Relaxed point defects in ReB3 (P-3m1)

Each is one defect in a periodic cell, named by the atoms that it adds and removes. Nearby atoms may have rearranged, and its site needn't be the most stable one. Unless it was free, the lattice is the bulk crystal's, which may come from another functional.

One interstitial H atom (B18HRe6), relaxed in r2SCAN with the lattice free:
25
Lattice="-4.4062 -2.5439 0 4.4062 -2.5439 0 0 0 9.1233" pbc="T T T"
B -2.967 -1.751 0.421
B -0.05 -1.716 0.421
B 2.928 -1.716 0.421
H 1.439 -2.575 1.511
Re -0.056 -3.438 1.925
Re -1.472 -0.894 1.925
Re 1.439 -0.849 1.925
B -2.967 -1.73 3.403
B -0.032 -1.726 3.403
B 2.911 -1.726 3.403
B -0.03 -3.423 4.192
B -1.498 -0.879 4.192
B 1.439 -0.879 4.192
B -2.967 -1.728 5.092
B -0.03 -1.727 5.092
B 2.909 -1.727 5.092
B -0.031 -3.424 5.888
B -1.497 -0.88 5.888
B 1.439 -0.878 5.888
Re -2.967 -1.728 7.342
Re -0.03 -1.727 7.342
Re 2.908 -1.727 7.342
B -0.031 -3.424 8.816
B -1.497 -0.88 8.816
B 1.439 -0.878 8.816
